Relaxed point defects in BaSrO2 (P4/mmm)

Each is one defect in a periodic cell, named by the atoms that it adds and removes. Nearby atoms may have rearranged, and its site needn't be the most stable one. Unless it was free, the lattice is the bulk crystal's, which may come from another functional.

One O vacancy (Ba12O23Sr12, charge +2), loosely relaxed in r2SCAN:
47
Lattice="-3.7999 -7.5997 -5.3687 3.7999 -7.5997 5.3687 -7.5997 3.7999 5.3687" pbc="T T T"
Sr -1.922 -9.443 -2.715
O -3.744 -7.547 -2.703
Sr -5.654 -5.709 -2.726
Sr -1.891 -5.694 -2.414
O -1.856 -13.304 0.012
Ba -0.072 -11.351 -0.009
O -1.87 -9.559 -0.013
Ba -3.798 -7.596 -0.005
O -1.901 -5.693 0.026
O -9.491 -5.634 -0.007
O -5.729 -5.637 0.009
Ba -7.53 -3.849 0.006
Ba -3.784 -3.742 0.021
O -1.829 -1.833 -0.01
Ba -0.052 -0.046 -0.017
Sr -5.711 -9.509 2.399
O -3.863 -11.356 2.698
O 0.067 -11.45 2.665
Sr -1.946 -9.483 2.707
O -7.522 -7.65 2.697
O -3.864 -7.663 2.696
O -0.015 -7.608 2.676
Sr -5.672 -5.754 2.693
Sr -1.878 -5.681 2.652
O -3.776 -3.796 2.672
O -0.019 -3.805 2.681
O -7.676 -3.745 2.666
Sr -5.736 -1.891 2.68
Sr -1.92 -1.913 2.699
O -7.677 -0.062 2.666
O -3.78 0.009 2.68
O -1.946 -9.496 5.35
Ba -0.015 -3.852 5.335
Ba -3.841 -3.812 5.331
O -1.897 -1.9 5.329
Ba -3.834 0.004 5.336
Ba -0.004 -7.598 5.36
Ba -3.74 -7.546 5.376
O -5.707 -5.762 5.363
O -1.968 -5.758 5.368
Ba -7.566 -3.799 5.389
O -5.698 -1.899 5.364
Ba -7.555 0.017 5.389
Sr -5.712 -5.748 8.029
Sr -5.663 -1.903 8.039
Sr -1.888 -5.653 8.06
O -3.724 -3.741 8.059

One O vacancy (Ba12O23Sr12, charge +1, atomic moments summing to 0.3 μB), relaxed in r2SCAN:
47
Lattice="-3.7999 -7.5997 -5.3687 3.7999 -7.5997 5.3687 -7.5997 3.7999 5.3687" pbc="T T T"
O -3.773 -7.576 -2.69
Sr -5.674 -5.704 -2.707
Sr -1.888 -5.69 -2.503
O -1.877 -13.299 0.012
Ba -0.043 -11.362 -0.007
O -1.89 -9.52 -0.011
Ba -3.799 -7.598 -0.005
O -9.496 -5.665 -0.002
O -5.71 -5.676 0.011
O -1.902 -5.695 0.004
Ba -7.556 -3.834 -0.003
Ba -3.805 -3.771 0.013
O -1.867 -1.875 -0.013
Ba -0.034 -0.028 -0.013
Sr -5.712 -9.507 2.484
O -3.831 -11.387 2.678
O 0.032 -11.414 2.681
Sr -1.926 -9.492 2.687
Sr 1.888 -9.529 2.666
O -7.569 -7.621 2.68
O -3.828 -7.627 2.682
O -0.01 -7.603 2.684
Sr -9.505 -5.661 2.669
Sr -5.693 -5.736 2.682
Sr -1.884 -5.693 2.66
O -7.63 -3.778 2.68
O -3.779 -3.789 2.675
O -0.018 -3.812 2.68
Sr -5.719 -1.892 2.679
Sr -1.915 -1.903 2.689
O -7.636 -0.034 2.68
O -3.79 0.003 2.675
O -1.923 -9.496 5.349
Ba -3.826 -3.808 5.341
Ba 0.004 -3.825 5.343
O -1.896 -1.9 5.348
Ba -3.817 0.011 5.338
Ba -3.765 -7.568 5.371
Ba 0 -7.598 5.363
O -5.701 -5.731 5.364
O -1.932 -5.721 5.371
Ba -7.581 -3.808 5.388
O -5.699 -1.898 5.364
Ba -7.572 0.013 5.383
O -3.761 -3.767 8.047
Sr -5.68 -1.905 8.038
Sr -1.887 -5.668 8.054

One Ba vacancy (Ba11O24Sr12, charge -2), relaxed in r2SCAN:
47
Lattice="-3.7999 -7.5997 -5.3687 3.7999 -7.5997 5.3687 -7.5997 3.7999 5.3687" pbc="T T T"
Sr -5.667 -5.775 -2.878
Sr -2.038 -5.835 -2.829
O -3.819 -7.632 -2.595
Ba -3.858 -3.87 -0.058
O -2.016 -2.018 -0.068
Ba -3.835 -11.322 -0.033
Ba -3.821 -7.627 0.038
Ba -7.696 -3.815 -0.012
O -1.902 -5.714 0.084
O -1.881 -9.493 0.18
O -5.746 -5.731 0.166
O -5.702 -9.503 0.326
Sr -1.807 -1.819 2.382
Sr -9.559 -5.674 2.503
O -3.805 -3.793 2.64
O -0.012 -3.692 2.645
Sr -5.67 -1.889 2.636
O -3.716 -0.051 2.643
O -0.075 -11.554 2.664
O -3.802 -11.417 2.696
Sr -1.927 -9.531 2.687
O -7.644 -7.645 2.696
O 0.099 -7.576 2.678
O -3.732 -7.549 2.718
Sr -5.718 -5.726 2.681
Sr -1.899 -5.668 2.658
O -7.668 -3.815 2.67
O -7.502 0.146 2.677
Sr -5.784 -9.577 2.803
Sr 1.992 -5.765 2.827
O -5.71 -1.913 5.182
Ba 0.055 -7.587 5.332
O -5.697 -5.688 5.328
O -1.85 -5.662 5.277
O 1.784 -5.592 5.345
Ba -3.777 -3.775 5.316
Ba -3.752 -0.064 5.333
Ba -7.593 0.023 5.311
O -1.902 -9.509 5.357
O -5.585 -9.39 5.447
Ba -7.59 -7.655 5.378
Ba -3.756 -7.548 5.391
Ba -7.604 -3.807 5.361
O -5.593 1.774 5.375
O -3.811 -3.802 7.956
Sr -5.577 -5.596 8.15
Sr -1.952 -5.605 8.169

One Sr vacancy (Ba12O24Sr11, charge -2), loosely relaxed in r2SCAN:
47
Lattice="-3.7999 -7.5997 -5.3687 3.7999 -7.5997 5.3687 -7.5997 3.7999 5.3687" pbc="T T T"
Ba -3.752 -7.555 -5.299
O -4.028 -7.829 -2.7
Sr -5.68 -5.671 -2.686
O -1.896 -9.495 -0.064
Ba -3.75 -7.542 -0.117
O -5.704 -5.694 -0.088
Ba -3.76 -3.846 -0.078
Ba -0.065 -3.844 -0.078
O -1.908 -1.899 -0.079
O -1.902 -13.288 0.014
Ba -3.795 -11.383 -0.008
Ba -7.6 -7.582 -0.018
O -9.501 -5.698 0.063
Ba -7.644 -3.748 0.072
O -5.695 -1.896 0.08
O -1.908 -5.701 0.396
Sr -5.693 -9.463 2.599
O -3.76 -11.397 2.682
O -0.248 -11.165 2.68
Sr -1.956 -9.466 2.688
Sr 1.885 -9.47 2.697
O -7.641 -7.618 2.678
O -3.795 -7.59 2.681
O 0.042 -7.585 2.681
Sr -9.503 -5.721 2.664
Sr -5.66 -5.733 2.682
Sr 1.89 -5.704 2.678
O -7.334 -4.002 2.68
O -3.823 -3.802 2.678
O 0.075 -3.811 2.684
Sr -5.737 -1.933 2.682
Sr -1.924 -1.931 2.67
O -3.788 0.007 2.68
O -7.34 0.214 2.691
Sr -1.898 -5.719 2.765
O -5.701 -9.503 4.968
Ba -7.651 -3.753 5.285
O -1.904 -1.899 5.317
Ba -7.544 -7.636 5.44
Ba 0.003 -7.603 5.377
O -5.706 -5.698 5.422
O -1.908 -5.7 5.413
Ba -3.819 -3.813 5.37
O -5.695 -1.895 5.358
Ba -3.87 -7.66 5.476
O -3.857 -3.777 8.047
Sr -1.877 -5.652 8.063

One interstitial O atom (Ba12O25Sr12, charge -2), loosely relaxed in r2SCAN:
49
Lattice="-3.7999 -7.5997 -5.3687 3.7999 -7.5997 5.3687 -7.5997 3.7999 5.3687" pbc="T T T"
Ba -3.722 -7.565 -5.029
O -4.782 -7.554 -2.697
Sr -5.949 -5.555 -2.564
Sr -2.008 -5.328 -2.619
Ba -3.697 -7.645 -0.371
O -1.926 -5.637 -0.075
O -1.906 -9.586 -0.031
O -5.694 -5.708 -0.004
O -1.905 -1.941 -0.046
Ba -3.92 -3.744 0.072
Ba -7.724 -3.76 0.379
Sr -5.473 -5.877 2.515
O -9.469 -3.776 2.476
O -3.662 -7.669 2.566
O -7.469 -7.61 2.622
O 0.068 -7.611 2.634
Sr -1.801 -5.818 2.583
O -3.446 -4.014 2.634
Sr -5.707 -1.678 2.645
O -7.626 -0.003 2.65
O -0.182 -11.388 2.699
O -3.917 -11.326 2.718
Sr -5.691 -9.54 2.668
Sr -1.929 -9.483 2.659
Sr 1.885 -9.372 2.69
Sr -9.415 -6.047 2.656
O -6.558 -3.847 2.728
O 0.028 -3.8 2.664
Sr -1.9 -2.106 2.664
O -4.131 0.209 2.658
Ba -7.646 -3.827 5.024
O -5.7 -9.407 5.196
O 1.919 -5.667 5.17
Ba -3.895 -3.843 5.225
Ba -3.777 -7.565 5.3
O -1.901 -5.71 5.266
O -1.899 -1.987 5.315
Ba -3.7 -0.048 5.257
O -5.686 1.815 5.305
O -1.906 -9.416 5.36
Ba -7.597 -7.61 5.359
Ba 0.093 -7.563 5.43
Ba -0.039 -3.854 5.388
O -5.701 -1.86 5.389
Ba -7.602 0.004 5.356
O -5.723 -5.737 5.556
O -3.852 -3.793 8.033
Sr -5.666 -2.019 8.002
Sr -1.982 -5.579 8.125

One interstitial O atom (Ba12O25Sr12, charge -1, atomic moments summing to 0.9 μB), loosely relaxed in r2SCAN:
49
Lattice="-3.7999 -7.5997 -5.3687 3.7999 -7.5997 5.3687 -7.5997 3.7999 5.3687" pbc="T T T"
Ba -3.725 -7.585 -5.191
O -4.439 -7.538 -2.714
Sr -5.852 -5.621 -2.611
Sr -1.968 -5.302 -2.621
Ba -3.706 -7.623 -0.227
O -1.9 -1.911 -0.077
O -1.906 -9.589 -0.014
O -5.698 -5.705 -0.019
O -1.923 -5.612 -0.048
Ba -3.889 -3.755 0.039
Ba -7.707 -3.779 0.194
O -7.518 -7.643 2.642
O -3.718 -7.632 2.588
O 0.032 -7.598 2.619
Sr -5.55 -5.797 2.575
Sr -1.855 -5.725 2.615
O -9.423 -3.79 2.565
O -3.881 -11.376 2.717
O -0.112 -11.356 2.688
Sr -5.68 -9.52 2.67
Sr -1.93 -9.491 2.652
Sr 1.878 -9.373 2.668
Sr -9.444 -6.089 2.682
O -6.933 -3.86 2.677
O -3.636 -3.882 2.666
O -0.013 -3.809 2.668
Sr -1.918 -1.984 2.666
Sr -5.69 -1.796 2.664
O -7.594 0.005 2.658
O -3.969 0.079 2.652
O -5.695 -9.422 5.199
O 1.913 -5.694 5.19
Ba -7.66 -3.812 5.162
O -1.918 -9.458 5.337
Ba -3.779 -7.576 5.319
O -1.903 -5.708 5.263
Ba -3.842 -3.823 5.31
O -1.886 -1.939 5.302
Ba -3.728 -0.034 5.309
O -5.681 1.814 5.268
Ba -7.591 -7.614 5.364
Ba 0.046 -7.58 5.375
Ba -0.034 -3.84 5.387
O -5.701 -1.889 5.367
Ba -7.597 0.009 5.366
O -5.715 -5.709 5.477
Sr -5.67 -2.026 8.018
Sr -1.947 -5.674 8.096
O -3.83 -3.815 8.052

One interstitial Ba atom (Ba13O24Sr12, charge +2), loosely relaxed in r2SCAN:
49
Lattice="-3.7999 -7.5997 -5.3687 3.7999 -7.5997 5.3687 -7.5997 3.7999 5.3687" pbc="T T T"
O -4.379 -7.594 -2.721
Sr -5.785 -5.679 -2.723
Sr -1.793 -10.489 -2.48
Sr -1.879 -4.694 -2.454
O -1.9 -9.507 -0.256
O -1.894 -5.709 -0.267
O -1.901 -1.942 -0.238
O -5.709 -5.682 -0.064
Ba -7.486 -3.779 -0.137
Ba -3.85 -7.584 -0.046
Ba -3.876 -3.748 0.067
O -9.484 -5.626 0.645
Sr -5.701 -9.552 2.428
Ba -9.5 -3.795 2.428
O -3.86 -11.385 2.646
Sr -1.898 -9.455 2.608
O -3.767 -7.671 2.612
O 0.022 -7.615 2.613
Sr -5.628 -5.768 2.615
O -3.603 -3.891 2.632
O -3.888 0.064 2.644
O -0.146 -11.181 2.662
O -7.333 -7.782 2.69
Sr -1.889 -5.742 2.663
O -0.03 -4.082 2.668
O -6.998 -3.806 2.704
Sr -1.984 -1.916 2.697
Sr -5.719 -1.771 2.653
O -7.405 0.192 2.693
O 1.893 -5.652 5.146
Ba 3.664 -7.596 5.23
Ba -3.884 -3.81 5.214
O -1.923 -9.459 5.304
Ba -3.83 -7.636 5.28
Ba -0.022 -7.613 5.342
O -1.952 -5.735 5.337
Ba -7.579 -3.803 5.3
O -1.943 -1.914 5.315
Ba -3.795 0.046 5.293
Ba -7.528 -7.695 5.417
Ba -0.07 -3.845 5.354
O -5.7 -1.834 5.415
Ba -7.547 0.09 5.436
O -5.713 -5.755 5.453
O -5.69 -9.567 6.036
Sr -1.934 -5.666 7.827
Sr -5.751 -2.129 7.944
Sr -5.738 -5.478 7.954
O -3.78 -3.807 7.993

One interstitial Sr atom (Ba12O24Sr13, charge +2), relaxed in r2SCAN:
49
Lattice="-3.7999 -7.5997 -5.3687 3.7999 -7.5997 5.3687 -7.5997 3.7999 5.3687" pbc="T T T"
Sr -5.767 -5.728 -2.773
O -4.21 -7.59 -2.706
Sr -1.802 -10.366 -2.455
Sr -1.862 -4.827 -2.445
O -1.882 -9.536 -0.168
O -1.876 -5.674 -0.176
Ba -7.474 -3.794 -0.178
Ba -3.811 -7.577 -0.072
O -1.895 -1.909 -0.083
O -5.708 -5.698 -0.01
Ba -3.86 -3.742 0.049
O -9.482 -5.573 0.655
Sr -9.507 -3.801 2.204
Sr -5.701 -9.53 2.426
Sr -1.892 -9.467 2.542
O -3.834 -11.39 2.616
O -3.779 -7.67 2.624
O 0.03 -7.609 2.616
Sr -5.663 -5.73 2.614
Sr -1.9 -5.714 2.603
O -3.676 -3.854 2.635
Sr -1.971 -1.87 2.64
Sr -5.739 -1.831 2.644
O -3.855 0.051 2.639
O -0.044 -11.15 2.674
O -7.431 -7.813 2.699
O 0.024 -4.07 2.675
O -7.194 -3.816 2.69
O -7.464 0.193 2.705
Ba 3.663 -7.6 5.199
Ba -3.866 -3.803 5.222
Ba -3.839 -7.637 5.277
Ba -0.051 -7.617 5.309
O -1.964 -5.74 5.346
O 1.896 -5.678 5.285
Ba -0.076 -3.854 5.338
Ba -7.605 -3.797 5.282
O -1.942 -1.887 5.328
Ba -3.813 0.039 5.29
O -1.933 -9.469 5.385
Ba -7.507 -7.709 5.42
O -5.717 -5.736 5.44
O -5.707 -1.853 5.41
Ba -7.519 0.107 5.441
O -5.694 -9.627 6.033
Sr -1.94 -5.677 7.819
Sr -5.739 -5.508 7.946
Sr -5.733 -2.107 7.936
O -3.774 -3.81 7.981

O in place of one Ba atom (Ba11O25Sr12, charge -2), loosely relaxed in r2SCAN:
48
Lattice="-3.7999 -7.5997 -5.3687 3.7999 -7.5997 5.3687 -7.5997 3.7999 5.3687" pbc="T T T"
Sr -5.706 -5.83 -2.877
Sr -2.115 -5.919 -2.801
O -3.897 -7.703 -2.527
O -1.954 -5.76 -0.071
Ba -3.902 -3.899 -0.073
O -2.052 -2.055 -0.086
Ba -0.031 -11.487 0.021
Ba -0.024 -7.642 -0.018
Ba -7.7 -3.843 0.025
Ba -3.869 -7.672 0.074
O -1.891 -9.531 0.181
O -5.791 -5.751 0.175
O -5.75 -9.541 0.395
Sr -1.839 -1.86 2.371
Sr -9.612 -5.719 2.504
Sr -1.898 -5.681 2.621
O -3.83 -3.815 2.616
O -0.04 -3.739 2.634
Sr -5.705 -1.89 2.636
O -3.739 -0.104 2.642
O -0.103 -11.608 2.657
O -3.857 -11.42 2.726
Sr -1.99 -9.551 2.708
O -7.673 -7.685 2.717
O -3.733 -7.553 2.735
O 0.066 -7.607 2.663
Sr -5.741 -5.76 2.698
O -7.718 -3.85 2.67
O -7.468 0.171 2.682
Sr -5.839 -9.613 2.849
Sr 1.958 -5.813 2.852
O -1.834 -5.642 5.11
O -5.734 -1.937 5.162
O -1.924 -9.516 5.343
Ba 0.062 -7.605 5.322
O -5.715 -5.725 5.331
Ba -3.804 -3.777 5.295
Ba -0.073 -3.736 5.349
Ba -3.77 -0.1 5.345
Ba -7.634 -0.023 5.304
O -6.414 -10.243 5.409
O -5.377 -9.178 5.449
Ba -3.64 -7.432 5.412
O 1.718 -5.593 5.365
O -5.611 1.705 5.4
O -3.874 -3.862 7.917
Sr -5.624 -5.645 8.12
Sr -2.019 -5.559 8.311

O in place of one Ba atom (Ba11O25Sr12, charge -4), relaxed in r2SCAN:
48
Lattice="-3.7999 -7.5997 -5.3687 3.7999 -7.5997 5.3687 -7.5997 3.7999 5.3687" pbc="T T T"
O -4.587 -6.614 -3.891
Sr -2.466 -6.132 -2.956
Sr -5.933 -5.4 -2.514
O -3.131 -8.253 -2.051
Ba -3.877 -11.065 -0.262
Ba -0.174 -7.742 -0.167
O -1.95 -1.953 -0.25
O -5.704 -5.735 -0.069
O -5.68 -1.918 0.049
Ba -0.17 -11.807 0.084
O -1.926 -5.732 0.149
Ba -7.727 -3.808 0.056
Ba -3.756 -3.766 0.061
Ba -3.842 -7.603 0.235
O -1.788 -9.684 0.429
O -5.806 -9.463 0.416
Sr -1.282 -1.23 2.036
O -0.018 -3.73 2.399
Sr -9.307 -6.044 2.489
O 0.063 -7.631 2.602
O -7.457 -4.036 2.607
Sr -5.631 -1.901 2.582
O -3.723 0.002 2.632
O -7.348 0.11 2.598
O -3.946 -11.35 2.695
O -7.473 -7.719 2.671
Sr -5.685 -5.79 2.745
Sr -1.799 -5.63 2.676
O -3.941 -4.008 2.657
O -0.045 -11.411 2.793
Sr -5.895 -9.689 2.842
Sr -1.815 -9.425 2.798
O -3.538 -7.508 2.789
O 1.517 -5.293 4.62
Ba -3.773 -3.807 5.238
O -5.744 -1.958 5.163
Ba -3.748 -0.101 5.231
Ba -7.655 -0.013 5.162
Ba 0.325 -7.351 5.339
O -5.724 -5.721 5.324
O -5.544 -9.443 5.41
Ba -3.766 -7.575 5.393
O -1.807 -5.62 5.36
O -5.584 1.733 5.376
Sr -5.716 -2.024 7.793
O -3.86 -3.881 7.858
Sr -5.702 -5.671 8
Sr -1.97 -5.608 8.041

O in place of one Ba atom (Ba11O25Sr12, charge -3, atomic moments summing to 0.9 μB), loosely relaxed in r2SCAN:
48
Lattice="-3.7999 -7.5997 -5.3687 3.7999 -7.5997 5.3687 -7.5997 3.7999 5.3687" pbc="T T T"
O -4.554 -6.747 -4.106
Sr -2.351 -5.993 -3.019
Sr -5.92 -5.504 -2.629
O -3.314 -8.036 -2.273
Ba -3.876 -11.185 -0.156
O -1.984 -2.025 -0.226
Ba -0.09 -7.659 -0.105
O -5.723 -5.746 -0.129
Ba -0.069 -11.627 0.038
Ba -7.707 -3.818 0.022
Ba -3.805 -3.827 -0.002
O -5.672 -1.903 0.03
Ba -3.813 -7.615 0.159
O -1.906 -5.722 0.163
O -1.821 -9.589 0.305
O -5.739 -9.474 0.391
Sr -1.448 -1.388 2.077
Sr -9.359 -5.91 2.518
O 0.05 -3.77 2.524
O 0.07 -7.623 2.648
O -7.468 -3.951 2.62
O -3.938 -3.993 2.643
Sr -5.669 -1.92 2.588
O -3.676 -0.062 2.631
O -7.382 0.1 2.64
O -0.067 -11.467 2.708
O -3.889 -11.379 2.688
Sr -1.862 -9.438 2.742
O -7.548 -7.695 2.685
Sr -5.692 -5.775 2.73
Sr -1.86 -5.627 2.655
Sr -5.85 -9.645 2.821
O -3.598 -7.517 2.757
O 1.626 -5.426 4.988
O -5.724 -1.957 5.243
Ba -7.611 -0.013 5.222
Ba 0.18 -7.489 5.35
O -5.725 -5.719 5.302
Ba -3.771 -3.788 5.261
Ba -3.748 -0.105 5.26
O -5.521 -9.401 5.361
Ba -3.738 -7.553 5.392
O -1.811 -5.637 5.383
O -5.562 1.734 5.381
O -3.838 -3.861 7.882
Sr -5.66 -5.658 8.036
Sr -5.687 -1.98 7.965
Sr -1.993 -5.61 8.075

O in place of one Sr atom (Ba12O25Sr11, charge -2), loosely relaxed in r2SCAN:
48
Lattice="-3.7999 -7.5997 -5.3687 3.7999 -7.5997 5.3687 -7.5997 3.7999 5.3687" pbc="T T T"
O -4.223 -7.92 -2.702
O -3.335 -6.72 -2.705
Sr -5.667 -5.648 -2.682
O -1.892 -9.473 -0.098
Ba -3.722 -7.511 -0.089
Ba -0.054 -7.537 -0.069
O -5.71 -5.692 -0.089
Ba -3.751 -3.877 -0.12
Ba -0.045 -3.826 -0.065
O -1.905 -13.287 0.007
Ba -3.77 -11.359 -0.005
Ba -7.591 -7.575 -0.03
Ba -11.328 -3.73 0.04
O -1.902 -1.899 -0.03
Ba 0.07 -11.451 0.117
O -9.493 -5.674 0.093
Ba -7.64 -3.724 0.084
O -5.69 -1.89 0.065
O -1.879 -5.67 0.428
Sr -5.704 -9.445 2.589
O -3.727 -11.368 2.681
O -0.173 -11.003 2.688
Sr 1.874 -9.456 2.695
Sr -1.957 -9.429 2.708
O -7.637 -7.55 2.681
O -3.78 -7.555 2.664
O 0.061 -7.508 2.704
Sr -9.427 -5.71 2.678
Sr -5.635 -5.713 2.687
Sr 1.901 -5.667 2.69
O -7.297 -3.988 2.688
O -3.813 -3.773 2.69
O 0.061 -3.771 2.694
Sr -2.009 -2.04 2.651
Sr -5.742 -1.911 2.675
O -3.83 0.021 2.687
O -7.366 0.26 2.699
Sr -1.883 -5.723 2.776
O -5.669 -9.47 4.934
O -5.687 -1.883 5.346
O -1.899 -1.894 5.303
Ba 0.013 -7.615 5.397
O -5.702 -5.689 5.42
O -1.893 -5.677 5.431
Ba -3.831 -3.811 5.398
Ba -3.855 -7.642 5.489
Sr -1.851 -5.656 8.054
O -3.822 -3.711 8.066

O in place of one Sr atom (Ba12O25Sr11, charge -4), loosely relaxed in r2SCAN:
48
Lattice="-3.7999 -7.5997 -5.3687 3.7999 -7.5997 5.3687 -7.5997 3.7999 5.3687" pbc="T T T"
Ba -3.692 -7.487 -4.907
O -2.123 -7.612 -2.774
O -5.116 -7.479 -2.785
Sr -5.925 -5.343 -2.511
Ba -3.596 -7.471 -0.665
O -1.873 -13.183 -0.193
Ba -7.43 -7.599 -0.182
Ba -3.778 -3.8 -0.066
Ba -3.786 -11.366 0.031
O -1.881 -9.542 -0.005
O -5.721 -5.595 -0.009
O -1.854 -1.925 -0.018
O -5.641 -1.836 0.121
O -1.911 -5.659 0.341
Ba -7.808 -3.676 0.469
Sr -5.474 -5.816 2.536
Sr -5.657 -9.442 2.632
O -7.383 -7.576 2.601
Sr -9.322 -6.066 2.631
Sr -1.804 -2.152 2.632
O -3.911 -11.251 2.706
O -0.327 -11.149 2.707
Sr 1.882 -9.409 2.726
Sr -1.943 -9.332 2.662
O -3.689 -7.555 2.721
O 0.036 -7.543 2.726
Sr -1.828 -5.773 2.727
O -3.621 -3.764 2.668
O 0.091 -3.78 2.657
Sr -5.545 -1.865 2.675
O -4.292 0.249 2.703
O -7.605 0.4 2.686
O -6.739 -3.886 2.769
O -5.668 -9.416 5.003
Ba -7.708 -3.779 5.075
O -1.849 -1.946 5.224
Ba -7.608 -0.086 5.216
O -1.879 -5.663 5.314
Ba -3.857 -3.843 5.339
O -5.639 -1.868 5.393
O -5.673 1.827 5.405
Ba -7.498 -7.638 5.496
Ba -3.774 -7.614 5.5
O -5.721 -5.685 5.514
Ba 0.162 -7.528 5.578
O -3.876 -3.701 8.036
Sr -5.678 -1.992 8.044
Sr -2.031 -5.518 8.217

O in place of one Sr atom (Ba12O25Sr11, charge -3, atomic moments summing to 0.9 μB), loosely relaxed in r2SCAN:
48
Lattice="-3.7999 -7.5997 -5.3687 3.7999 -7.5997 5.3687 -7.5997 3.7999 5.3687" pbc="T T T"
Ba -3.682 -7.491 -5.098
O -4.67 -7.577 -2.726
O -2.169 -7.359 -2.717
Sr -5.8 -5.496 -2.619
Ba -3.634 -7.481 -0.367
O -1.889 -13.237 -0.093
Ba -7.5 -7.6 -0.099
Ba -3.759 -3.826 -0.082
Ba -3.776 -11.366 0.014
O -1.875 -9.52 -0.015
O -9.467 -5.736 0.031
O -5.702 -5.635 -0.038
O -1.872 -1.906 -0.023
O -5.677 -1.864 0.085
Ba -7.73 -3.681 0.237
O -1.883 -5.627 0.404
Sr -5.664 -9.441 2.598
O -7.523 -7.584 2.638
Sr -5.543 -5.767 2.604
Sr -1.881 -2.077 2.645
O -3.838 -11.309 2.703
O -0.31 -11.137 2.703
Sr -1.957 -9.391 2.683
Sr 1.898 -9.419 2.716
O -3.725 -7.556 2.666
O 0.023 -7.525 2.711
Sr -9.357 -5.91 2.651
Sr -1.869 -5.754 2.745
O -7.022 -3.943 2.702
O -3.758 -3.746 2.695
O 0.081 -3.716 2.682
Sr -5.619 -1.924 2.672
O -4.086 0.128 2.688
O -7.527 0.398 2.688
O -5.668 -9.412 4.946
Ba -7.688 -3.743 5.177
O -1.856 -1.917 5.281
Ba -7.617 -0.047 5.251
O -5.703 -5.679 5.45
O -1.883 -5.674 5.357
Ba -3.826 -3.818 5.38
O -5.669 -1.884 5.373
Ba -7.509 -7.626 5.488
Ba -3.814 -7.619 5.502
Ba 0.079 -7.58 5.464
Sr -1.931 -5.594 8.122
O -3.858 -3.717 8.064
Sr -5.664 -1.942 8.065

Ba in place of one O atom (Ba13O23Sr12, charge +2, atomic moments summing to 1.1 μB), loosely relaxed in r2SCAN:
48
Lattice="-3.7999 -7.5997 -5.3687 3.7999 -7.5997 5.3687 -7.5997 3.7999 5.3687" pbc="T T T"
Sr -1.992 -9.324 -2.764
Sr -5.546 -5.813 -2.787
O -3.837 -7.638 -2.724
Sr -1.837 -5.637 -2.272
O -1.976 -1.992 -0.108
Ba -0.242 -0.263 -0.086
O -1.868 -13.328 0.009
Ba -0.291 -11.126 -0.026
O -1.966 -9.39 0.031
Ba -3.795 -7.6 -0.009
O -5.627 -5.815 -0.005
Ba -7.3 -4.076 0.014
Ba -3.816 -3.775 0.01
O -1.863 -5.667 0.115
O -9.472 -5.643 0.053
Sr -5.762 -9.557 2.254
O 0.136 -11.604 2.569
Sr -1.852 -5.664 2.629
O -3.82 -3.822 2.642
O -7.78 -3.644 2.608
Sr -5.765 -1.874 2.647
O -7.417 -7.751 2.747
O -3.752 -7.555 2.709
O -0.014 -7.6 2.681
Sr -5.602 -5.875 2.746
O 0.03 -3.769 2.713
Sr -1.944 -1.934 2.725
O -7.577 0.03 2.736
O -3.771 0.01 2.676
O -3.94 -11.188 2.793
Sr -2.051 -9.386 2.771
O -1.93 -1.928 5.238
O -5.723 -5.752 5.309
Ba -3.867 -3.809 5.29
Ba 0.017 -3.825 5.344
Ba -3.851 -0.014 5.318
Ba -5.691 -9.489 5.355
O -1.93 -9.472 5.359
Ba -0.001 -7.599 5.362
Ba -3.559 -7.339 5.439
Ba -7.547 -3.785 5.402
O -5.698 -1.899 5.366
Ba -7.528 0.012 5.43
O -1.825 -5.607 5.469
Sr -5.738 -5.8 7.979
O -3.815 -3.826 7.988
Sr -1.86 -5.596 8.115
Sr -5.632 -1.923 8.076

Ba in place of one O atom (Ba13O23Sr12, charge +4), loosely relaxed in r2SCAN:
48
Lattice="-3.7999 -7.5997 -5.3687 3.7999 -7.5997 5.3687 -7.5997 3.7999 5.3687" pbc="T T T"
O -3.706 -7.517 -2.663
Sr -5.654 -5.703 -2.617
Sr -1.891 -5.722 -2.376
O -1.741 -13.325 -0.011
Ba -3.92 -7.613 0.021
O -5.795 -5.599 0.013
Ba -7.554 -3.811 0.038
Ba -3.829 -3.707 -0.02
O -1.854 -1.838 -0.039
Ba -7.551 -7.718 0.125
Ba -0.052 -7.623 0.084
O -9.439 -5.685 0.11
O -1.912 -5.737 0.056
Ba 0.039 -3.833 0.072
Ba -0.034 -0.091 0.052
O -2.035 -9.372 0.175
Ba -0.344 -11.151 0.322
Sr -1.915 -5.657 2.517
Sr -5.78 -5.5 2.558
O -3.859 -3.797 2.634
O -0.073 -3.763 2.632
O -0.119 -7.498 2.748
Sr -9.5 -5.623 2.663
O -7.581 -3.743 2.737
Sr -5.73 -1.912 2.69
Sr -1.949 -1.938 2.7
O -3.771 -0.072 2.741
O -7.562 -0.035 2.728
O 0.185 -11.501 2.751
O -3.638 -11.36 2.8
Sr 1.978 -9.594 2.795
Sr -2.027 -9.342 2.806
O -7.656 -7.51 2.79
O -3.757 -7.456 2.764
Sr -5.513 1.554 3.028
Ba -5.682 -8.507 3.78
O -5.687 -6.185 5.122
Ba -4.117 -3.925 5.141
Ba 0.184 -3.873 5.097
O -1.956 -2.048 5.189
O -1.983 -9.415 5.41
Ba 0.117 -7.552 5.397
O -5.696 -1.942 5.398
Ba -3.326 -7.234 5.606
O -1.791 -5.339 5.954
Sr -1.926 -3.291 7.167
O -4.019 -3.834 8.095
Sr -5.665 -1.98 8.056
